Relaxed structures from a DFT study of a free-standing (110) film of 3 cation layers cut from monoclinic (P21/c) HfO2; bare

They can include metastable forms, forms that only their symmetry keeps from distorting, and reference structures, such as a clean host or a free molecule. Many lattices were held, and may come from another functional. Learned potentials proposed many of the starting structures, and made any amorphous part.

A film (6 Hf and 12 O atoms), relaxed in r2SCAN+rVV10:
18
Lattice="5.2489 0 0 -0.8223 7.2154 0 0 0 18.6" pbc="T T F"
O 3.234 2.151 6.99
O 0.473 1.925 7.119
Hf 4.616 3.653 7.334
O 1.849 6.558 7.316
O 4.464 5.694 7.435
Hf 4.363 0.318 7.534
O 1.123 4.067 8.312
Hf 1.916 2.187 8.634
O 3.829 3.344 9.074
Hf 1.053 5.96 9.095
O 0.592 0.476 9.223
O 3.265 0.602 9.3
O 1.862 2.836 10.577
O -0.369 5.524 10.735
O 2.395 5.662 10.666
Hf 4.53 0.056 10.76
Hf 3.564 3.684 10.944
O 4.313 1.872 11.61

A film (6 Hf and 12 O atoms), relaxed in r2SCAN+rVV10:
18
Lattice="5.2489 0 0 -0.8223 7.2154 0 0 0 19.1" pbc="T T F"
O -0.263 6.137 7.022
O 3.841 2.737 7.096
O 2.509 6.426 7.155
Hf 4.459 0.858 7.527
Hf 3.736 4.765 7.767
O 0.953 1.213 8.412
O 1.74 4.378 8.381
Hf 1.057 6.47 8.651
O 3.319 0.866 9.137
Hf 2.13 2.627 9.282
O 4.294 6.055 9.377
O 4 3.457 9.59
O 1.55 6.149 10.6
O 1.356 2.969 11.016
Hf 3.359 6.591 11.09
Hf 4.695 3.217 11.407
O 4.274 1.305 11.771
O 4.019 4.981 12.078
